Computed properties of Zn4ZrP2Bi2 (P4/mmm)

This crystal was modelled from Zn4ZrP2As2 (P4/mmm; itself a randomly generated crystal) by replacing As by Bi.

Method
PBEsol: plane-wave DFT (VASP), gave the structure
MACE-MPA-0: machine-learned potential, relaxed for itself

Computing times, on virtual CPUs of a shared server
Method | k-points | One run
PBEsol (VASP) | 9×9×3 | 2.6 min on 1 CPU
LAK (VASP) | 9×9×3 | 11 min on 4 CPUs
MACE-MPA-0 | n/a | under 1 s on 1 CPU
One run is the wall time to compute the 9-atom cell from scratch, at fixed geometry with those k-points, plus any analysis of its bands, orbitals and charges, which differs between methods.

The density of states is a broadened average over interpolated bands, and can be 20% or more from the value at the Fermi level itself. The formation energy's elemental references include orthorhombic P.

Structure
The crystal is tetragonal (P4/mmm). Its primitive cell in JSON:
{"lattice_angstrom": [[-4.0623, 0.0, 0.0], [0.0, -4.0623, 0.0], [0.0, 0.0, 11.9818]], "species": ["P", "P", "Zn", "Zn", "Zn", "Zn", "Bi", "Bi", "Zr"], "fractional": [[0.5, 0.5, 0.7219], [0.5, 0.5, 0.2781], [0.5, 0.0, 0.8245], [0.5, 0.0, 0.1755], [0.0, 0.5, 0.1755], [0.0, 0.5, 0.8245], [0.0, 0.0, 0.5], [0.0, 0.0, 0.0], [0.5, 0.5, 0.5]]}

Stability
At 0 K, MACE-MPA-0 finds it unstable, with imaginary vibration in a supercell of 36 atoms (down to 27i cm⁻¹).

Properties
Property | PBEsol | MACE-MPA-0
Formation energy (eV/atom) | −0.080 | −0.102
Volume per atom (Å³) | 21.97 | 23.31
Bulk modulus (GPa) | n/a | 60
Density of states at E_F (states/eV per atom) | 0.28 | n/a

It has no band gap in PBEsol.